Relaxed structures: Im-3m Ta(110) on Fm-3m LaMg3(111)

16 cells of Ta(110) on 5 of LaMg3(111), with [1-10] along [1-21]; the film is strained by +0.2% and −1.8% in the plane and +0.8% along its normal. The learned potential PET-MAD placed the film on the substrate, for up to three pairs of terminations. DFT then relaxed up to 6 Å on each side of the interface, with the rest of the substrate held and the rest of the film rigid, and the same atoms of each slab alone.

The interface (La15Mg45Ta80), relaxed in r2SCAN+rVV10:
140
Lattice="0 9.1483 0 -13.2045 -4.5742 0 0 0 35.84" pbc="T T F"
Mg -7.921 -1.518 6.536
Mg -10.562 3.056 6.536
Mg -5.28 3.056 6.536
Mg 0.001 3.056 6.536
Mg -2.64 7.63 6.536
Mg -13.203 -4.567 7.101
Mg -10.562 0.007 7.101
Mg -5.28 0.007 7.101
Mg -7.921 4.581 7.101
Mg -2.639 4.581 7.101
La -10.562 -3.042 8.271
La -7.921 1.533 8.271
La -2.64 1.533 8.271
La -5.281 6.107 8.271
La 0.001 6.107 8.271
Mg -13.202 -1.518 9.493
Mg -7.92 -1.518 9.493
Mg -10.561 3.056 9.493
Mg -5.279 3.056 9.493
Mg -2.638 7.63 9.493
Mg -10.562 0.001 10.467
Mg -5.28 0 10.467
Mg 0.001 0 10.467
Mg -7.921 4.575 10.467
Mg -2.64 4.575 10.467
Mg -10.564 -3.049 11.555
Mg -7.923 1.525 11.555
Mg -2.641 1.525 11.555
Mg -5.282 6.099 11.555
Mg 0 6.099 11.555
La -7.923 -1.525 12.633
La -10.564 3.049 12.633
La -5.282 3.049 12.633
La 0 3.049 12.633
La -2.641 7.624 12.633
Mg -0.004 0.002 13.81
Mg -7.918 4.575 13.814
Mg -5.29 0.006 13.937
Mg -2.631 4.581 13.938
Mg -10.565 -0.014 14.386
Mg -10.563 -3.228 14.74
Mg -2.622 1.538 14.716
Mg -5.293 6.113 14.717
Mg -7.826 1.606 14.764
Mg -0.094 6.181 14.763
Mg -10.559 2.873 15.667
Mg -7.812 -1.539 15.871
Mg -0.096 3.039 15.877
Mg -4.9 3.286 15.924
Mg -3.014 7.86 15.925
La -7.702 4.41 17.163
La -0.209 8.988 17.158
La -5.601 0.408 17.378
La -2.319 4.979 17.378
La -10.549 -1.692 17.707
Mg -12.208 1.314 17.701
Mg -8.915 1.321 17.705
Mg -2.594 1.806 17.787
Mg -5.327 6.384 17.787
Mg -10.558 4.042 18.159
Ta -2.344 -0.428 20.079
Ta -0.65 1.771 20.13
Ta -5.576 4.143 20.078
Ta -7.269 6.35 20.134
Ta -12.288 -0.497 20.203
Ta -8.836 -0.489 20.202
Ta -10.563 1.707 20.171
Ta -7.165 1.781 20.19
Ta -3.825 6.346 20.248
Ta -0.744 6.356 20.192
Ta -10.564 -2.859 20.267
Ta -5.58 -0.556 20.298
Ta -4.09 1.767 20.252
Ta -12.345 4.05 20.314
Ta -2.333 4.028 20.301
Ta -8.766 4.05 20.31
Ta -12.226 -2.802 22.509
Ta -8.899 -2.807 22.511
Ta -10.559 -0.511 22.479
Ta -7.252 -0.517 22.532
Ta -3.935 -0.5 22.52
Ta -12.206 1.76 22.482
Ta -8.912 1.755 22.482
Ta -5.618 1.764 22.545
Ta -2.315 1.775 22.505
Ta -10.559 4.069 22.505
Ta -7.217 4.07 22.515
Ta -3.981 4.074 22.516
Ta -0.665 4.057 22.528
Ta -2.298 6.34 22.546
Ta -5.601 6.354 22.502
Ta -0.695 8.642 22.519
Ta -10.561 -2.804 24.845
Ta -12.212 -0.517 24.845
Ta -8.911 -0.517 24.845
Ta -5.61 -0.517 24.845
Ta -2.309 -0.517 24.845
Ta -10.561 1.77 24.845
Ta -7.26 1.77 24.845
Ta -3.959 1.77 24.845
Ta -0.658 1.77 24.845
Ta -12.212 4.057 24.845
Ta -8.911 4.057 24.845
Ta -5.61 4.057 24.845
Ta -2.309 4.057 24.845
Ta -7.26 6.344 24.845
Ta -3.959 6.344 24.845
Ta -0.658 6.344 24.845
Ta -12.213 -2.803 27.222
Ta -8.912 -2.803 27.222
Ta -10.562 -0.516 27.222
Ta -7.261 -0.516 27.222
Ta -3.96 -0.516 27.222
Ta -12.213 1.771 27.222
Ta -8.912 1.771 27.222
Ta -5.611 1.771 27.222
Ta -2.31 1.771 27.222
Ta -10.562 4.059 27.222
Ta -7.261 4.059 27.222
Ta -3.96 4.059 27.222
Ta -0.659 4.059 27.222
Ta -5.611 6.346 27.222
Ta -2.31 6.346 27.222
Ta -0.659 8.633 27.222
Ta -10.566 -2.804 29.445
Ta -12.216 -0.517 29.445
Ta -8.915 -0.517 29.445
Ta -5.614 -0.517 29.445
Ta -2.313 -0.517 29.445
Ta -10.566 1.77 29.445
Ta -7.265 1.77 29.445
Ta -3.964 1.77 29.445
Ta -0.663 1.77 29.445
Ta -12.216 4.057 29.445
Ta -8.915 4.057 29.445
Ta -5.614 4.057 29.445
Ta -2.313 4.057 29.445
Ta -7.265 6.344 29.445
Ta -3.964 6.344 29.445
Ta -0.663 6.344 29.445

The strained slab of Im-3m Ta(110) alone (Ta80), relaxed in r2SCAN+rVV10:
80
Lattice="0 9.1483 0 -13.2045 -4.5742 0 0 0 22.4" pbc="T T F"
Ta -10.558 -2.856 6.63
Ta -12.209 -0.569 6.63
Ta -8.907 -0.569 6.63
Ta -5.606 -0.569 6.63
Ta -2.305 -0.569 6.63
Ta -10.558 1.718 6.63
Ta -7.256 1.718 6.63
Ta -3.956 1.718 6.63
Ta -0.654 1.718 6.63
Ta -12.208 4.004 6.63
Ta -8.907 4.005 6.63
Ta -5.606 4.005 6.63
Ta -2.305 4.005 6.63
Ta -7.257 6.292 6.63
Ta -3.955 6.292 6.63
Ta -0.655 6.292 6.63
Ta -12.209 -2.857 8.873
Ta -8.908 -2.857 8.873
Ta -10.559 -0.57 8.873
Ta -7.257 -0.569 8.873
Ta -3.956 -0.569 8.873
Ta -12.209 1.717 8.873
Ta -8.908 1.718 8.873
Ta -5.607 1.718 8.873
Ta -2.306 1.718 8.873
Ta -10.558 4.005 8.873
Ta -7.258 4.005 8.873
Ta -3.956 4.005 8.873
Ta -0.655 4.005 8.873
Ta -5.607 6.292 8.873
Ta -2.306 6.292 8.873
Ta -0.655 8.579 8.873
Ta -10.558 -2.857 11.201
Ta -12.209 -0.569 11.201
Ta -8.908 -0.57 11.201
Ta -5.607 -0.569 11.201
Ta -2.305 -0.57 11.201
Ta -10.558 1.718 11.201
Ta -7.257 1.718 11.201
Ta -3.956 1.718 11.201
Ta -0.655 1.718 11.201
Ta -12.209 4.005 11.201
Ta -8.908 4.005 11.201
Ta -5.607 4.005 11.201
Ta -2.305 4.005 11.201
Ta -7.257 6.292 11.201
Ta -3.956 6.292 11.201
Ta -0.655 6.292 11.201
Ta -12.21 -2.855 13.579
Ta -8.909 -2.855 13.579
Ta -10.559 -0.568 13.579
Ta -7.258 -0.568 13.579
Ta -3.957 -0.568 13.579
Ta -12.21 1.719 13.579
Ta -8.909 1.719 13.579
Ta -5.608 1.719 13.579
Ta -2.306 1.719 13.579
Ta -10.559 4.006 13.579
Ta -7.258 4.006 13.579
Ta -3.957 4.006 13.579
Ta -0.656 4.006 13.579
Ta -5.608 6.293 13.579
Ta -2.306 6.293 13.579
Ta -0.656 8.581 13.579
Ta -10.563 -2.857 15.802
Ta -12.213 -0.569 15.802
Ta -8.912 -0.569 15.802
Ta -5.611 -0.569 15.802
Ta -2.31 -0.569 15.802
Ta -10.563 1.718 15.802
Ta -7.262 1.718 15.802
Ta -3.961 1.718 15.802
Ta -0.659 1.718 15.802
Ta -12.213 4.005 15.802
Ta -8.912 4.005 15.802
Ta -5.611 4.005 15.802
Ta -2.31 4.005 15.802
Ta -7.262 6.292 15.802
Ta -3.961 6.292 15.802
Ta -0.659 6.292 15.802

The interface (La15Mg45Ta80), relaxed in r2SCAN+rVV10:
140
Lattice="0 9.1483 0 -13.2045 -4.5742 0 0 0 38.4" pbc="T T F"
Mg -10.559 -3.044 7.529
Mg -13.2 1.53 7.529
Mg -7.919 1.53 7.529
Mg -2.637 1.53 7.529
Mg -5.278 6.104 7.529
Mg -13.199 -1.523 8.777
Mg -7.917 -1.523 8.777
Mg -10.558 3.052 8.777
Mg -5.276 3.052 8.777
Mg -2.635 7.626 8.777
Mg -13.2 -4.572 9.056
Mg -10.559 0.003 9.056
Mg -5.277 0.003 9.056
Mg -7.918 4.577 9.056
Mg -2.636 4.577 9.056
La -10.562 -3.042 10.612
La -13.202 1.532 10.612
La -7.921 1.532 10.612
La -2.639 1.532 10.612
La -5.28 6.107 10.612
Mg -13.2 -1.52 11.812
Mg -7.918 -1.52 11.812
Mg -10.559 3.055 11.812
Mg -5.277 3.055 11.812
Mg -2.636 7.629 11.812
Mg -10.564 0 12.793
Mg -5.282 0 12.793
Mg 0 0 12.793
Mg -7.923 4.574 12.793
Mg -2.641 4.574 12.793
Mg -10.564 -3.049 13.871
Mg -7.923 1.525 13.871
Mg -2.641 1.525 13.871
Mg -5.282 6.099 13.871
Mg 0 6.099 13.871
La -10.561 3.059 15.041
La -7.894 -1.506 15.119
La -0.021 3.06 15.107
La -5.222 3.082 15.151
La -2.7 7.67 15.157
Mg -10.566 -0.039 15.933
Mg -7.91 4.575 15.869
Mg -0.009 9.144 15.883
Mg -2.553 4.685 16.349
Mg -5.372 0.116 16.389
Mg -12.972 1.578 16.822
Mg -8.172 1.587 16.836
Mg -10.561 -3.152 16.878
Mg -2.569 1.552 16.899
Mg -5.34 6.11 16.896
Mg -7.188 -1.374 18.727
Mg -0.659 3.289 18.673
Mg -10.599 2.613 18.805
La -13.067 -4.367 19.037
La -8.068 4.705 19.029
La -3.796 -0.77 19.162
La -10.512 -0.644 19.183
La -4.066 3.823 19.166
Mg -6.888 1.534 19.298
Mg -0.942 6.167 19.327
Ta -12.184 1.901 21.622
Ta -8.894 1.899 21.601
Ta -2.244 1.851 21.641
Ta -0.612 4.146 21.647
Ta -10.543 4.172 21.638
Ta -5.622 6.426 21.64
Ta -12.197 -2.704 21.702
Ta -8.88 -2.708 21.691
Ta -7.252 -0.43 21.651
Ta -5.532 1.838 21.772
Ta -7.195 4.103 21.771
Ta -2.347 6.4 21.779
Ta -0.683 8.677 21.768
Ta -10.535 -0.36 21.903
Ta -3.941 -0.427 21.921
Ta -3.935 4.14 21.927
Ta -10.536 -2.717 24.019
Ta -12.198 -0.42 24.03
Ta -8.874 -0.423 24.031
Ta -5.619 -0.434 24.047
Ta -3.917 1.846 24.037
Ta -10.536 1.874 23.993
Ta -7.251 1.861 24.008
Ta -0.624 1.867 24.002
Ta -2.255 4.14 24.045
Ta -12.179 4.151 24
Ta -8.9 4.151 23.996
Ta -7.25 6.437 23.994
Ta -3.957 6.421 24.038
Ta -0.625 6.433 24.009
Ta -2.265 -0.432 24.058
Ta -5.613 4.139 24.059
Ta -12.19 -2.719 26.363
Ta -8.889 -2.719 26.363
Ta -10.54 -0.432 26.363
Ta -7.238 -0.432 26.363
Ta -3.937 -0.432 26.363
Ta -12.19 1.855 26.363
Ta -8.889 1.855 26.363
Ta -5.588 1.855 26.363
Ta -2.287 1.855 26.363
Ta -10.54 4.143 26.363
Ta -7.238 4.143 26.363
Ta -3.937 4.143 26.363
Ta -0.636 4.142 26.363
Ta -5.588 6.43 26.363
Ta -2.287 6.43 26.363
Ta -0.636 8.717 26.363
Ta -10.54 -2.717 28.741
Ta -12.191 -0.43 28.741
Ta -8.89 -0.43 28.741
Ta -5.589 -0.43 28.741
Ta -2.288 -0.43 28.741
Ta -10.54 1.857 28.741
Ta -7.239 1.857 28.741
Ta -3.938 1.857 28.741
Ta -0.637 1.857 28.741
Ta -12.191 4.144 28.741
Ta -8.89 4.144 28.741
Ta -5.589 4.144 28.741
Ta -2.288 4.144 28.741
Ta -7.239 6.431 28.741
Ta -3.938 6.431 28.741
Ta -0.637 6.431 28.741
Ta -12.195 -2.719 30.963
Ta -8.893 -2.719 30.963
Ta -10.544 -0.432 30.963
Ta -7.243 -0.432 30.963
Ta -3.942 -0.432 30.963
Ta -12.195 1.855 30.963
Ta -8.893 1.855 30.963
Ta -5.592 1.855 30.963
Ta -2.291 1.856 30.963
Ta -10.544 4.143 30.963
Ta -7.243 4.143 30.963
Ta -3.942 4.143 30.963
Ta -0.641 4.143 30.963
Ta -5.592 6.43 30.963
Ta -2.291 6.43 30.963
Ta -0.641 8.717 30.963

The interface (La15Mg45Ta80), relaxed in r2SCAN+rVV10:
140
Lattice="0 9.1483 0 -13.2045 -4.5742 0 0 0 38.4" pbc="T T F"
La -10.563 0.008 7.685
La -5.281 0.008 7.685
La 0.001 0.008 7.685
La -7.922 4.582 7.685
La -2.64 4.582 7.685
Mg -10.56 -3.044 8.855
Mg -13.2 1.53 8.855
Mg -7.919 1.531 8.855
Mg -2.637 1.53 8.855
Mg -5.278 6.105 8.855
Mg -7.924 -1.522 9.791
Mg -10.565 3.052 9.791
Mg -5.283 3.052 9.791
Mg -0.001 3.052 9.791
Mg -2.642 7.627 9.791
Mg -10.563 0.002 10.882
Mg -5.281 0.002 10.882
Mg 0.001 0.002 10.882
Mg -7.922 4.577 10.882
Mg -2.64 4.576 10.882
La -10.565 -3.047 12.006
La -7.924 1.527 12.006
La -2.642 1.527 12.006
La -5.283 6.101 12.006
La -0.001 6.101 12.006
Mg -7.923 -1.525 13.043
Mg -10.564 3.049 13.043
Mg -5.282 3.049 13.043
Mg 0 3.049 13.043
Mg -2.641 7.624 13.043
Mg -10.564 0 14.121
Mg -5.282 0 14.121
Mg 0 0 14.121
Mg -7.923 4.574 14.121
Mg -2.641 4.574 14.121
Mg -10.718 -3.063 15.101
Mg -13.052 1.511 15.101
Mg -7.785 1.473 15.265
Mg -2.783 1.474 15.27
Mg -5.281 6.269 15.255
La -10.474 3.094 16.209
La -0.085 3.095 16.211
La -8.186 -1.638 16.285
La -2.374 7.508 16.296
La -5.29 3.289 16.527
Mg -5.281 -0.131 16.978
Mg -11.069 -3.128 18.318
Mg -12.688 1.442 18.325
Mg -8.124 1.748 18.599
Mg -2.419 1.744 18.613
Mg -5.275 5.976 18.706
Mg -8.103 4.977 18.764
Mg -2.456 4.957 18.76
Mg -10.298 -0.332 18.88
Mg -0.244 8.822 18.877
Mg -7.097 -0.994 19.242
Mg -3.462 -0.989 19.245
Mg -5.27 1.455 19.304
Mg -10.501 3.3 19.298
Mg -0.047 3.3 19.299
Ta -5.27 3.616 21.347
Ta -10.208 -3.355 21.422
Ta -0.338 5.794 21.423
Ta -10.219 1.33 21.488
Ta -0.334 1.331 21.492
Ta -8.537 3.59 21.526
Ta -2.013 3.591 21.528
Ta -6.905 5.896 21.485
Ta -3.64 5.907 21.485
Ta -8.659 -1.015 21.573
Ta -5.278 -0.937 21.552
Ta -6.976 1.293 21.596
Ta -3.574 1.294 21.604
Ta -1.885 8.139 21.565
Ta -11.79 -0.996 21.655
Ta -11.96 3.581 21.653
Ta -11.867 -3.286 23.801
Ta -6.925 -0.991 23.831
Ta -3.621 -0.991 23.825
Ta -11.884 1.291 23.8
Ta -8.584 1.306 23.836
Ta -5.275 1.316 23.839
Ta -1.962 1.303 23.838
Ta -10.218 3.58 23.84
Ta -6.906 3.603 23.791
Ta -3.641 3.599 23.793
Ta -0.328 3.582 23.841
Ta -8.578 5.855 23.795
Ta -5.272 5.872 23.798
Ta -1.969 5.856 23.797
Ta -10.21 -0.995 23.854
Ta -0.337 8.151 23.853
Ta -10.225 -3.275 26.155
Ta -11.875 -0.988 26.155
Ta -8.574 -0.988 26.155
Ta -5.273 -0.988 26.155
Ta -10.225 1.299 26.155
Ta -6.923 1.299 26.155
Ta -3.622 1.299 26.155
Ta -0.321 1.299 26.155
Ta -11.875 3.586 26.155
Ta -8.574 3.586 26.155
Ta -5.273 3.586 26.155
Ta -1.972 3.586 26.155
Ta -6.923 5.873 26.155
Ta -3.622 5.873 26.155
Ta -0.321 5.873 26.155
Ta -1.972 8.16 26.155
Ta -11.876 -3.274 28.533
Ta -10.226 -0.987 28.533
Ta -6.924 -0.986 28.533
Ta -3.623 -0.987 28.533
Ta -11.876 1.301 28.533
Ta -8.575 1.301 28.533
Ta -5.274 1.301 28.533
Ta -1.973 1.301 28.533
Ta -10.226 3.588 28.533
Ta -6.924 3.588 28.533
Ta -3.623 3.588 28.533
Ta -0.322 3.588 28.533
Ta -8.575 5.875 28.533
Ta -5.274 5.875 28.533
Ta -1.973 5.875 28.533
Ta -0.322 8.162 28.533
Ta -10.229 -3.275 30.755
Ta -11.88 -0.988 30.755
Ta -8.579 -0.988 30.755
Ta -5.278 -0.988 30.755
Ta -10.229 1.299 30.755
Ta -6.928 1.299 30.755
Ta -3.627 1.299 30.755
Ta -0.326 1.299 30.755
Ta -11.88 3.586 30.755
Ta -8.579 3.586 30.755
Ta -5.278 3.586 30.755
Ta -1.976 3.586 30.755
Ta -6.928 5.873 30.755
Ta -3.627 5.873 30.755
Ta -0.326 5.873 30.755
Ta -1.976 8.16 30.755
